Relaxed structures from a DFT study of N on O's site in amorphous InGaZnO4 of low density (5.53 g/cm³)

They can include metastable forms and reference structures, such as a clean host or a free molecule. Learned potentials proposed many of the starting structures, and made any amorphous part.

A periodic cell (24 Ga, 24 In, 1 N, 95 O and 24 Zn atoms, net moment 1 μB), relaxed in r2SCAN:
168
Lattice="13.0894 0 0 0 13.0894 0 0 0 13.0894" pbc="T T T"
In 1.125 0.282 0.078
O 7.677 2.167 0.082
Ga 9.442 2.482 0.118
Ga 4.044 0.892 0.184
Zn 3.682 4.22 0.228
O 9.744 6.94 0.225
O 8.061 9.608 0.162
O 9.544 4.346 0.281
In 9.801 10.842 0.339
O 11.695 12.055 0.35
In 13.041 10.295 0.559
O 4.666 2.54 0.814
O 1.825 3.684 0.778
Zn 11.445 7.639 0.797
O 4.259 10.522 0.767
O 13.013 6.204 0.953
O 5.364 8.066 1.034
Zn 5.781 11.738 0.999
Ga 6.458 2.131 1.333
O 1.423 8.862 1.396
Zn 2.589 11.05 1.415
O 2.935 0.11 1.45
O 10.429 1.875 1.544
O 11.235 9.525 1.52
Zn 7.282 8.679 1.582
O 0.175 1.18 1.666
O 4.248 5.292 1.887
In 9.257 5.705 1.948
O 6.058 0.426 2.028
O 9.332 12.077 1.979
Ga 1.072 2.699 2.136
Ga 5.608 6.556 2.068
O 0.833 11.48 2.105
In 11.265 0.047 2.204
O 7.432 6.726 2.164
O 6.53 10.533 2.347
Zn 4.716 9.427 2.384
O 12.741 3.743 2.742
O 6.238 3.237 2.84
Zn 4.229 3.432 2.827
O 10.896 6.934 2.834
Ga 11.059 2.908 2.936
In 12.814 5.816 2.964
Ga 8.053 11.351 3.034
O 9.863 4.217 3.347
Zn 1.629 8.704 3.279
O 3.139 9.95 3.345
Zn 2.686 0.431 3.361
O 2.484 2.433 3.366
Zn 3.238 6.101 3.445
O 4.781 7.367 3.646
O 8.893 9.813 3.586
In 11.029 9.755 3.56
Ga 5.888 0.229 3.812
O 1.516 6.771 3.824
Ga 0.365 11.45 3.847
O 11.647 11.734 3.78
O 11.368 1.404 3.975
O 7.438 12.478 4.36
O 4.258 12.811 4.387
Ga 6.857 3.123 4.537
O 0.274 9.652 4.464
O 3.727 4.513 4.552
Ga 10.728 6.88 4.736
O 1.634 12.426 4.711
O 12.21 5.871 4.973
O 5.919 1.621 5.144
O 8.439 2.429 5.096
O 7.296 7.838 5.125
In 3.505 10.947 5.107
Zn 2.296 3.189 5.242
Ga 5.502 8.18 5.157
O 9.242 6.032 5.265
O 10.485 8.621 5.274
Ga 8.62 9.085 5.254
O 5.351 9.966 5.401
O 6.557 4.676 5.454
In 9.6 4.07 5.6
Zn 0.867 6.321 5.711
Ga 11.411 1.354 5.811
Ga 4.823 5.059 5.887
In 8.067 0.555 5.974
O 11.316 3.196 6.133
O 1.3 4.499 6.287
Ga 0.764 9.615 6.332
O 2.731 1.75 6.434
O 10.011 0.379 6.548
In 7.589 6.267 6.528
O 5.185 6.834 6.48
O 2.583 9.654 6.49
In 4.546 0.8 6.553
O 8.246 10.149 6.648
O 0.383 7.872 6.791
In 1.437 13.073 6.779
O 12.856 1.146 6.888
Zn 6.433 10.678 6.894
O 3.433 12.159 6.975
O 0.056 11.16 7.07
O 6.458 12.74 7.107
In 12.543 4.098 7.507
O 4.29 4.476 7.514
O 8.638 4.563 7.559
O 11.449 5.937 7.878
Zn 2.421 4.428 7.996
O 8.437 7.405 8.01
Ga 12.275 7.557 8.113
Zn 9.027 9.274 8.231
Zn 4.507 6.702 8.279
O 5.344 9.749 8.293
In 3.44 10.576 8.332
Zn 9.67 0.343 8.488
O 11.099 8.972 8.509
In 11.6 11.148 8.495
O 8.067 1.469 8.616
O 4.973 1.427 8.696
O 9.476 11.337 8.723
Ga 6.561 0.421 8.845
O 1.462 0.282 8.949
O 0.827 4.71 8.932
In 9.631 5.975 8.9
Zn 12.823 1.224 9
Zn 5.003 3.406 9.015
O 11.8 2.85 9.09
Zn 8.121 3.395 9.096
O 11.32 0.041 9.342
N 2.941 6.492 9.309
O 1.889 9.931 9.447
O 3.188 3.395 9.814
O 6.504 4.237 9.768
O 5.675 7.134 9.792
O 0.026 7.506 9.797
Ga 6.021 8.954 9.813
In 3.062 1.221 9.95
Zn 2.027 8.095 9.997
O 7.826 9.247 10.04
O 3.612 12.149 10.051
O 6.646 12.185 10.077
O 9.503 4.315 10.348
Zn 0.049 5.634 10.4
O 12.396 10.83 10.416
In 1.256 11.65 10.521
In 8.516 11.177 10.556
Ga 11.093 3.307 10.689
Ga 3.007 5.136 10.668
O 10.153 6.962 10.701
In 11.668 8.815 10.7
Ga 6.144 5.657 10.898
Ga 5.093 11.741 11.068
O 5.285 9.911 11.215
O 0.18 0.428 11.309
O 10.04 9.755 11.549
In 11.263 13.008 11.501
O 12.025 4.596 11.619
O 7.662 6.241 11.738
O 10.491 1.949 11.754
O 4.528 5.124 11.767
O 1.581 5.562 11.776
O 2.827 8.131 11.797
In 8.619 8.181 11.813
Ga 9.502 5.535 11.935
O 2.779 1.216 11.999
O 9.319 12.376 11.965
O 12.66 8.503 12.499
O 5.306 12.825 12.543
Zn 4.269 8.998 12.64
O 1.502 11.345 12.596
Zn 0.328 4.517 12.964
In 1.359 7.418 13

A periodic cell (24 Ga, 24 In, 1 N, 95 O and 24 Zn atoms, net moment 1 μB), relaxed in HSE06:
168
Lattice="13.0894 0 0 0 13.0894 0 0 0 13.0894" pbc="T T T"
In 1.13 0.282 0.074
O 7.681 2.152 0.106
Ga 9.439 2.477 0.115
Ga 4.035 0.898 0.173
Zn 3.696 4.228 0.222
O 9.741 6.923 0.207
O 8.091 9.582 0.157
O 9.526 4.339 0.259
In 9.797 10.838 0.33
O 11.678 12.047 0.355
In 13.021 10.302 0.583
O 4.669 2.536 0.805
O 1.835 3.679 0.775
Zn 11.426 7.638 0.812
O 4.248 10.523 0.784
O 13.036 6.213 0.956
O 5.362 8.068 1.048
Zn 5.753 11.751 1.01
Ga 6.448 2.122 1.338
O 2.93 0.113 1.437
O 1.4 8.879 1.406
Zn 2.564 11.035 1.401
O 10.44 1.872 1.533
O 11.223 9.53 1.547
O 0.178 1.182 1.645
Zn 7.268 8.673 1.558
O 4.257 5.293 1.89
In 9.245 5.678 1.921
O 6.044 0.427 2.04
O 9.341 12.065 1.975
Ga 1.073 2.697 2.123
Ga 5.611 6.556 2.071
O 7.432 6.703 2.144
O 0.823 11.485 2.118
In 11.262 0.05 2.196
O 6.537 10.534 2.334
Zn 4.71 9.435 2.391
O 12.74 3.743 2.721
O 6.23 3.219 2.849
Zn 4.226 3.439 2.827
O 10.884 6.872 2.791
Ga 11.061 2.908 2.922
In 12.825 5.808 2.951
Ga 8.041 11.37 3.023
O 9.846 4.195 3.332
Zn 1.614 8.711 3.289
Zn 2.684 0.421 3.354
O 2.475 2.429 3.36
O 3.14 9.939 3.371
Zn 3.251 6.103 3.459
O 4.796 7.363 3.65
In 10.998 9.814 3.566
O 8.884 9.862 3.622
Ga 5.872 0.238 3.821
O 1.518 6.765 3.813
O 11.655 11.758 3.778
Ga 0.369 11.457 3.859
O 11.366 1.415 3.971
O 7.435 12.505 4.345
O 4.252 12.797 4.386
Ga 6.839 3.123 4.548
O 0.277 9.672 4.483
O 3.732 4.513 4.563
Ga 10.715 6.868 4.682
O 1.63 12.435 4.725
O 12.209 5.89 4.939
O 5.888 1.627 5.146
O 8.414 2.433 5.116
O 7.308 7.826 5.128
In 3.512 10.941 5.119
Zn 2.287 3.18 5.228
Ga 5.515 8.169 5.16
O 10.476 8.606 5.218
O 9.259 6.008 5.262
Ga 8.619 9.083 5.258
O 5.348 9.95 5.415
O 6.551 4.671 5.47
In 9.605 4.051 5.591
Zn 0.852 6.317 5.706
Ga 11.416 1.36 5.804
Ga 4.823 5.061 5.897
In 8.073 0.552 5.96
O 11.317 3.197 6.15
O 1.277 4.48 6.275
Ga 0.764 9.623 6.344
O 10.005 0.397 6.536
O 2.739 1.765 6.457
In 7.614 6.252 6.513
O 5.182 6.833 6.473
O 2.577 9.692 6.515
In 4.547 0.808 6.566
O 8.241 10.116 6.666
O 0.39 7.877 6.8
In 1.447 13.079 6.785
O 12.855 1.122 6.877
Zn 6.434 10.675 6.904
O 3.44 12.176 6.974
O 0.046 11.154 7.091
O 6.477 12.757 7.102
In 12.537 4.106 7.524
O 4.288 4.496 7.527
O 8.656 4.561 7.55
O 11.465 5.94 7.897
Zn 2.412 4.316 7.968
O 8.438 7.375 8.005
Ga 12.289 7.559 8.125
Zn 9.034 9.244 8.239
Zn 4.515 6.696 8.277
O 5.339 9.786 8.32
In 3.444 10.612 8.345
Zn 9.68 0.336 8.476
O 11.104 8.963 8.515
In 11.6 11.136 8.507
O 8.08 1.469 8.636
O 4.986 1.427 8.693
O 9.489 11.334 8.717
Ga 6.577 0.429 8.844
O 0.843 4.728 8.909
In 9.642 5.968 8.89
O 1.469 0.281 8.955
Zn 12.811 1.207 8.98
Zn 5.003 3.407 9.02
O 11.816 2.85 9.097
Zn 8.126 3.4 9.093
N 2.957 6.53 9.337
O 11.319 0.026 9.357
O 1.922 9.967 9.477
O 3.18 3.382 9.804
O 6.506 4.244 9.762
O 5.675 7.15 9.796
O 0.026 7.516 9.811
Ga 6.021 8.966 9.821
In 3.066 1.208 9.949
Zn 2.024 8.128 10.031
O 7.827 9.251 10.042
O 3.643 12.172 10.044
O 6.67 12.198 10.079
O 9.516 4.317 10.339
Zn 0.072 5.627 10.392
O 12.403 10.805 10.403
In 8.533 11.171 10.538
In 1.233 11.65 10.536
Ga 11.102 3.308 10.691
Ga 2.997 5.134 10.651
O 10.14 6.957 10.688
In 11.67 8.812 10.708
Ga 6.141 5.665 10.885
Ga 5.116 11.755 11.06
O 5.297 9.926 11.223
O 0.172 0.398 11.323
O 10.043 9.749 11.541
In 11.256 13.02 11.51
O 12.05 4.58 11.609
O 4.525 5.114 11.74
O 7.655 6.248 11.729
O 10.49 1.951 11.751
O 1.593 5.577 11.775
O 2.809 8.15 11.834
In 8.634 8.177 11.799
Ga 9.479 5.534 11.919
O 2.771 1.212 11.989
O 9.329 12.355 11.951
O 12.639 8.519 12.517
O 5.296 12.83 12.541
Zn 4.275 9.01 12.643
O 1.476 11.346 12.606
Zn 0.349 4.531 12.959
In 1.338 7.444 13.008

A periodic cell (24 Ga, 24 In, 96 O and 24 Zn atoms), relaxed in r2SCAN:
168
Lattice="13.0894 0 0 0 13.0894 0 0 0 13.0894" pbc="T T T"
In 1.152 0.282 0.037
O 7.694 2.231 0.098
Ga 9.466 2.5 0.138
Zn 3.685 4.222 0.132
Ga 4.05 0.891 0.154
O 9.769 6.941 0.237
O 8.073 9.57 0.249
O 9.618 4.356 0.296
In 9.765 10.864 0.344
O 11.654 12.077 0.341
In 12.984 10.361 0.566
O 4.674 2.558 0.746
O 1.844 3.75 0.724
Zn 11.456 7.66 0.805
O 4.275 10.557 0.823
O 13.018 6.285 1.011
Zn 5.786 11.787 1.029
O 5.502 8.117 1.174
Ga 6.452 2.164 1.328
O 2.943 0.11 1.425
O 1.395 8.976 1.431
Zn 2.558 11.005 1.415
O 11.214 9.532 1.513
O 0.175 1.231 1.58
O 10.43 1.875 1.571
Zn 7.41 8.676 1.762
O 4.264 5.305 1.873
O 6.062 0.467 2.031
In 9.3 5.691 1.97
O 9.342 12.086 2
Ga 1.099 2.725 2.07
Ga 5.645 6.549 2.133
O 0.812 11.544 2.1
In 11.282 0.045 2.211
O 7.479 6.677 2.24
O 6.531 10.599 2.389
Zn 4.777 9.493 2.46
O 12.787 3.764 2.736
O 6.21 3.262 2.839
Zn 4.211 3.454 2.796
Ga 11.117 2.907 2.939
O 10.902 6.964 2.883
In 12.822 5.832 3.014
Ga 8.076 11.361 3.061
Zn 2.695 0.42 3.34
O 2.497 2.434 3.309
Zn 1.655 8.669 3.303
O 9.955 4.235 3.375
O 3.14 9.925 3.362
Zn 3.246 6.069 3.456
O 8.855 9.742 3.535
In 11.018 9.695 3.555
O 4.773 7.326 3.687
Ga 5.892 0.209 3.809
Ga 0.349 11.418 3.842
O 11.628 11.686 3.77
O 1.533 6.763 3.871
O 11.445 1.393 3.967
O 7.455 12.487 4.37
O 4.258 12.777 4.353
Ga 6.796 3.13 4.549
O 0.259 9.607 4.459
O 3.72 4.489 4.585
O 1.632 12.382 4.7
Ga 10.705 6.845 4.777
O 12.236 5.914 5.031
O 5.913 1.596 5.145
O 8.406 2.447 5.059
O 7.268 7.816 5.109
In 3.491 10.938 5.118
Zn 2.276 3.153 5.217
Ga 5.472 8.17 5.183
Ga 8.597 9.05 5.236
O 9.194 6.009 5.256
O 10.461 8.601 5.291
O 5.34 9.959 5.401
O 6.469 4.638 5.525
In 9.57 4.054 5.62
Ga 11.422 1.331 5.804
Zn 0.91 6.273 5.795
In 8.056 0.585 5.975
Ga 4.738 5.065 5.967
O 11.279 3.165 6.145
O 2.72 1.675 6.347
O 1.307 4.426 6.279
Ga 0.744 9.596 6.319
O 10.009 0.366 6.515
In 7.53 6.237 6.514
O 5.157 6.854 6.502
O 2.562 9.637 6.509
In 4.552 0.785 6.562
O 8.237 10.111 6.63
In 1.426 13.034 6.753
O 12.853 1.117 6.893
Zn 6.434 10.673 6.882
O 0.456 7.859 6.954
O 13.082 11.126 7.02
O 3.445 12.136 6.969
O 6.48 12.7 7.085
In 12.506 4.125 7.464
O 8.575 4.529 7.567
O 4.238 4.679 7.675
O 11.239 5.931 7.711
Ga 12.072 7.513 8.018
O 8.29 7.359 8.054
Zn 2.335 4.311 8.181
Zn 8.956 9.223 8.219
Zn 4.559 6.635 8.339
O 5.366 9.721 8.303
O 10.979 8.968 8.443
In 3.48 10.584 8.352
In 11.536 11.142 8.436
Zn 9.663 0.335 8.459
O 5.026 1.392 8.643
O 8.077 1.457 8.567
O 0.711 5.091 8.704
O 9.429 11.356 8.689
Ga 6.58 0.395 8.816
O 1.411 0.101 8.921
In 9.536 5.953 8.917
Zn 12.836 1.181 8.999
O 11.945 2.881 9.135
Zn 4.858 3.39 9.14
Zn 8.076 3.361 9.094
Zn 1.6 8.09 9.163
O 11.296 0.039 9.335
O 2.934 6.762 9.317
O 1.901 9.917 9.425
O 3.013 3.09 9.545
O 12.925 7.495 9.706
O 6.453 4.15 9.814
Ga 6.034 8.931 9.823
In 3.037 1.08 9.876
O 5.629 7.116 9.912
O 3.658 12.084 10.031
O 7.837 9.219 10.054
O 6.673 12.177 10.066
O 12.341 10.774 10.336
O 9.525 4.3 10.351
Zn 0.137 5.62 10.388
In 8.525 11.167 10.537
In 1.173 11.596 10.497
Ga 11.147 3.331 10.695
O 10.123 6.971 10.693
In 11.592 8.803 10.681
Ga 6.207 5.602 10.915
Ga 3.247 6.405 11.097
Ga 5.136 11.742 11.072
O 5.355 9.915 11.241
O 0.155 0.389 11.284
In 11.227 13.045 11.496
O 12.071 4.641 11.62
O 10.001 9.761 11.567
O 4.535 5.239 11.75
O 10.515 1.983 11.764
O 1.57 5.842 11.764
O 7.703 6.202 11.759
Ga 9.557 5.536 11.945
In 8.597 8.174 11.867
O 2.789 1.144 11.954
O 9.292 12.386 11.958
O 3.144 7.937 12.101
O 12.648 8.571 12.474
O 5.338 12.831 12.538
O 1.474 11.317 12.568
Zn 4.532 9.025 12.765
Zn 0.378 4.652 12.959
In 1.327 7.566 13.043

A periodic cell (24 Ga, 24 In, 1 N, 95 O and 24 Zn atoms, charge -1), relaxed in r2SCAN:
168
Lattice="13.0894 0 0 0 13.0894 0 0 0 13.0894" pbc="T T T"
In 0.951 0.308 0.065
Ga 3.918 0.909 0.11
O 7.576 2.352 0.144
Ga 9.346 2.545 0.136
O 9.769 6.973 0.206
O 8.146 9.587 0.161
Zn 3.7 4.233 0.256
O 9.611 4.389 0.265
In 9.848 10.845 0.279
O 11.793 12.185 0.27
In 0.013 10.293 0.492
Zn 11.467 7.67 0.737
O 4.194 10.544 0.749
O 4.592 2.518 0.779
O 1.807 3.666 0.753
O 12.977 6.198 0.885
Zn 5.705 11.788 0.958
O 5.334 8.08 1.053
Ga 6.348 2.135 1.369
O 1.387 8.806 1.36
O 2.878 0.155 1.466
O 10.419 1.885 1.477
Zn 7.261 8.68 1.52
O 11.283 9.575 1.462
Zn 2.623 11.198 1.511
O 0.151 1.184 1.745
In 9.241 5.734 1.914
O 9.377 12.056 1.939
O 6.107 0.408 2.028
O 4.225 5.286 1.954
Ga 1.067 2.717 2.147
Ga 5.576 6.568 2.089
O 7.406 6.726 2.144
O 0.805 11.458 2.079
In 11.264 0.059 2.181
O 6.509 10.559 2.272
Zn 4.699 9.453 2.363
O 12.708 3.766 2.696
O 10.872 6.953 2.793
Ga 11.035 2.928 2.87
O 6.13 3.191 2.921
Zn 4.162 3.471 2.938
In 12.802 5.843 2.902
Ga 8.044 11.344 2.953
Zn 1.609 8.708 3.244
O 9.806 4.199 3.308
O 3.109 9.958 3.305
Zn 2.671 0.504 3.41
O 2.444 2.502 3.416
Zn 3.244 6.117 3.535
O 8.862 9.777 3.494
In 11.01 9.756 3.506
O 4.768 7.374 3.684
Ga 5.88 0.189 3.818
O 1.491 6.768 3.797
Ga 0.355 11.448 3.836
O 11.632 11.736 3.759
O 11.314 1.409 3.916
O 4.236 12.7 4.201
O 7.469 12.456 4.32
O 0.254 9.65 4.451
Ga 6.763 3.037 4.624
O 3.689 4.564 4.677
Ga 10.7 6.864 4.688
O 1.594 12.438 4.715
O 12.189 5.87 4.909
O 8.374 2.35 5.133
O 7.271 7.784 5.142
In 3.514 10.955 5.069
O 5.811 1.538 5.166
Ga 5.475 8.122 5.226
O 10.452 8.61 5.205
Ga 8.582 9.056 5.17
O 9.24 5.999 5.263
Zn 2.339 3.241 5.415
O 5.33 9.916 5.438
In 9.538 4.018 5.552
O 6.523 4.596 5.558
Ga 11.438 1.358 5.728
Zn 0.826 6.3 5.666
In 8.159 0.411 5.987
O 11.309 3.197 6.023
Ga 4.798 4.954 6.09
O 2.692 1.63 6.326
Ga 0.771 9.613 6.324
O 1.236 4.551 6.437
O 2.594 9.621 6.394
O 8.255 10.141 6.546
O 10.091 0.465 6.628
In 7.596 6.236 6.556
O 5.208 6.757 6.593
In 4.55 0.854 6.737
O 0.416 7.851 6.751
In 1.458 13.05 6.83
O 12.873 1.224 6.872
Zn 6.461 10.655 6.898
O 0.079 11.189 7.05
O 3.469 12.134 6.951
O 6.588 12.684 7.139
In 12.564 3.823 7.512
O 4.12 4.069 7.494
O 8.677 4.575 7.563
O 11.69 5.742 8.03
O 8.576 7.381 7.964
Zn 2.347 4.73 8.117
Ga 12.418 7.45 8.133
Zn 9.072 9.23 8.153
In 3.513 10.453 8.235
O 5.417 9.623 8.279
Zn 4.524 6.862 8.418
Zn 9.954 1.142 8.498
O 11.268 8.861 8.491
In 11.614 11.128 8.487
O 5.187 1.463 8.629
O 9.563 11.054 8.644
O 8.123 1.615 8.682
Ga 6.697 0.457 8.851
Zn 12.657 1.081 8.907
In 9.763 5.958 8.871
O 11.34 2.643 8.952
O 1.351 0.31 9.078
Zn 7.984 3.522 9.122
O 0.838 3.776 9.149
Zn 4.847 3.283 9.185
N 2.883 6.301 9.165
O 1.862 9.742 9.21
O 11.174 13.055 9.407
O 6.37 4.315 9.779
O 0.118 7.313 9.819
O 5.735 7.203 9.884
Zn 2.1 7.966 9.867
Ga 6.088 9.006 9.888
O 7.891 9.259 10.044
O 3.614 11.784 9.954
O 6.708 12.194 10.068
O 3.283 3.493 10.339
Zn 0.214 5.402 10.256
O 12.572 10.851 10.338
In 1.755 2.07 10.375
O 9.472 4.376 10.35
In 8.624 11.21 10.449
In 1.516 11.489 10.385
In 11.767 8.807 10.624
Ga 11.001 3.272 10.667
O 10.214 6.971 10.682
Ga 3.172 5.353 10.774
Ga 6.174 5.717 10.961
Ga 5.1 11.766 11.001
O 5.418 9.952 11.312
O 13.048 1.211 11.4
In 11.212 0.095 11.53
O 12.118 4.449 11.489
O 10.156 9.778 11.512
O 10.22 1.982 11.687
O 2.842 8.143 11.716
O 1.602 5.574 11.771
O 7.708 6.286 11.765
In 8.7 8.224 11.765
Ga 9.501 5.578 11.916
O 2.575 1.097 12
O 4.608 5.356 11.965
O 9.324 12.365 11.954
O 12.692 8.521 12.442
O 1.414 11.458 12.479
O 5.205 12.858 12.49
Zn 4.254 9.028 12.607
Zn 0.318 4.509 12.934
In 1.365 7.411 12.923

A periodic cell (24 Ga, 24 In, 1 N, 95 O and 24 Zn atoms, charge -1), relaxed in HSE06:
168
Lattice="13.0894 0 0 0 13.0894 0 0 0 13.0894" pbc="T T T"
In 0.948 0.317 0.049
Ga 3.908 0.919 0.101
Ga 9.342 2.541 0.136
O 7.578 2.34 0.164
O 9.767 6.958 0.19
O 8.176 9.566 0.152
Zn 3.711 4.238 0.269
O 9.587 4.385 0.251
In 9.851 10.842 0.267
O 11.777 12.182 0.267
In 0.004 10.299 0.504
Zn 11.454 7.669 0.747
O 4.596 2.515 0.773
O 1.809 3.674 0.768
O 4.186 10.554 0.752
O 12.992 6.211 0.893
Zn 5.69 11.806 0.953
O 5.329 8.083 1.076
Ga 6.34 2.131 1.374
O 1.371 8.818 1.357
O 2.868 0.161 1.451
O 10.416 1.883 1.478
Zn 7.248 8.675 1.486
O 11.278 9.579 1.478
Zn 2.614 11.207 1.509
O 0.149 1.187 1.721
In 9.229 5.712 1.893
O 9.389 12.043 1.933
O 6.106 0.409 2.034
O 4.235 5.287 1.966
Ga 1.062 2.715 2.143
Ga 5.579 6.571 2.107
O 7.407 6.707 2.126
O 0.799 11.455 2.085
In 11.265 0.065 2.169
O 6.518 10.565 2.248
Zn 4.7 9.477 2.359
O 12.699 3.765 2.682
O 10.859 6.891 2.759
Ga 11.028 2.928 2.867
O 6.12 3.169 2.934
In 12.81 5.833 2.893
Ga 8.035 11.362 2.937
Zn 4.156 3.475 2.952
Zn 1.598 8.715 3.241
O 9.785 4.18 3.303
O 3.114 9.945 3.321
Zn 2.667 0.5 3.405
O 2.431 2.499 3.417
Zn 3.251 6.117 3.55
O 8.852 9.819 3.52
In 10.978 9.808 3.501
O 4.785 7.352 3.706
Ga 5.864 0.19 3.82
O 1.491 6.763 3.787
Ga 0.359 11.449 3.841
O 11.64 11.754 3.751
O 11.314 1.415 3.914
O 4.23 12.658 4.151
O 7.465 12.474 4.306
O 0.262 9.666 4.463
Ga 6.74 3.024 4.639
Ga 10.688 6.848 4.644
O 3.688 4.561 4.691
O 1.588 12.444 4.721
O 12.19 5.885 4.881
O 10.448 8.595 5.145
In 3.528 10.946 5.072
O 5.764 1.533 5.162
O 8.346 2.345 5.159
O 7.285 7.772 5.15
Ga 5.49 8.109 5.238
Ga 8.585 9.052 5.169
O 9.258 5.976 5.271
Zn 2.328 3.242 5.424
In 9.532 3.998 5.55
O 5.334 9.899 5.45
O 6.522 4.587 5.568
Ga 11.444 1.362 5.724
Zn 0.812 6.309 5.661
In 8.176 0.396 5.967
O 11.301 3.196 6.041
Ga 4.802 4.954 6.096
O 2.693 1.63 6.337
Ga 0.775 9.622 6.328
O 1.218 4.555 6.444
O 2.594 9.658 6.411
O 10.088 0.476 6.616
In 7.617 6.223 6.55
O 5.216 6.75 6.599
O 8.262 10.114 6.556
In 4.545 0.875 6.762
O 0.422 7.861 6.76
In 1.464 13.052 6.825
O 12.873 1.204 6.862
Zn 6.476 10.656 6.902
O 3.487 12.152 6.94
O 0.079 11.187 7.066
O 6.628 12.698 7.138
In 12.553 3.835 7.522
O 4.123 4.073 7.497
O 8.683 4.574 7.561
O 11.696 5.747 8.04
O 8.58 7.36 7.964
Zn 2.343 4.713 8.127
Ga 12.426 7.453 8.14
Zn 9.086 9.212 8.16
In 3.524 10.486 8.238
O 5.42 9.667 8.299
Zn 4.527 6.842 8.427
Zn 9.966 1.138 8.493
O 11.273 8.853 8.498
In 11.622 11.119 8.498
O 5.213 1.467 8.625
O 8.143 1.618 8.73
O 9.581 11.041 8.651
Ga 6.722 0.464 8.849
Zn 12.655 1.07 8.895
In 9.771 5.952 8.866
O 11.345 2.639 8.957
O 1.355 0.313 9.075
Zn 7.987 3.529 9.132
O 0.825 3.762 9.146
Zn 4.847 3.285 9.193
N 2.88 6.292 9.171
O 1.916 9.746 9.232
O 11.181 13.043 9.415
O 6.368 4.326 9.78
O 0.115 7.319 9.826
O 5.725 7.22 9.891
Zn 2.105 7.961 9.884
Ga 6.087 9.019 9.892
O 3.612 11.809 9.957
O 7.888 9.263 10.055
O 6.72 12.203 10.067
O 3.262 3.488 10.321
O 9.485 4.379 10.346
Zn 0.221 5.399 10.264
O 12.599 10.82 10.313
In 1.751 2.059 10.364
In 8.631 11.204 10.437
In 1.524 11.476 10.387
In 11.776 8.809 10.626
Ga 11.007 3.27 10.668
O 10.207 6.966 10.671
Ga 3.163 5.344 10.776
Ga 6.168 5.727 10.957
Ga 5.106 11.781 10.988
O 5.41 9.967 11.307
O 13.046 1.196 11.392
In 11.206 0.106 11.532
O 12.132 4.432 11.488
O 10.166 9.773 11.505
O 10.228 1.986 11.694
O 2.832 8.143 11.74
O 1.602 5.589 11.777
O 7.704 6.296 11.751
In 8.72 8.22 11.751
Ga 9.485 5.578 11.905
O 9.335 12.347 11.936
O 2.56 1.126 12.005
O 4.605 5.345 11.953
O 12.678 8.535 12.451
O 1.385 11.47 12.473
O 5.189 12.868 12.479
Zn 4.251 9.042 12.606
Zn 0.326 4.526 12.941
In 1.347 7.43 12.924
